Relaxed crystal structures

Ba2Ag2ZnO2Se2 (Cmce), relaxed in r2SCAN:
{"group": "Cmce", "cell": {"a": 20.159, "b": 6.063, "c": 6.063}, "sites": [["Ag", "8e", 0.25, 0.2476, 0.25], ["Ba", "8d", 0.4131, 0, 0], ["Zn", "4a", 0, 0, 0], ["O", "8f", 0, 0.2156, 0.2156], ["Se", "8d", 0.163, 0, 0]]}

Na2Zn3O2Se2 (C2/c), relaxed in r2SCAN:
{"group": "C2/c", "cell": {"a": 18.218, "b": 6.325, "c": 5.688, "beta": 99.39}, "sites": [["Na", "8f", 0.1633, 0.6404, 0.0353], ["Zn", "4e", 0, 0.9984, 0.25], ["Zn", "8f", 0.201, 0.1147, 0.0816], ["Se", "8f", 0.0753, 0.2366, 0.0403], ["O", "8f", 0.2435, 0.119, 0.7789]]}

Na2Zn3O4 (C2/c), relaxed in r2SCAN:
{"group": "C2/c", "cell": {"a": 14.62, "b": 5.586, "c": 5.648, "beta": 107.09}, "sites": [["Na", "8f", 0.0984, 0.5849, 0.9422], ["Zn", "4e", 0, 0.962, 0.25], ["Zn", "8f", 0.1894, 0.1091, 0.0944], ["O", "8f", 0.0554, 0.2149, 0.0646], ["O", "8f", 0.1958, 0.1977, 0.7539]]}
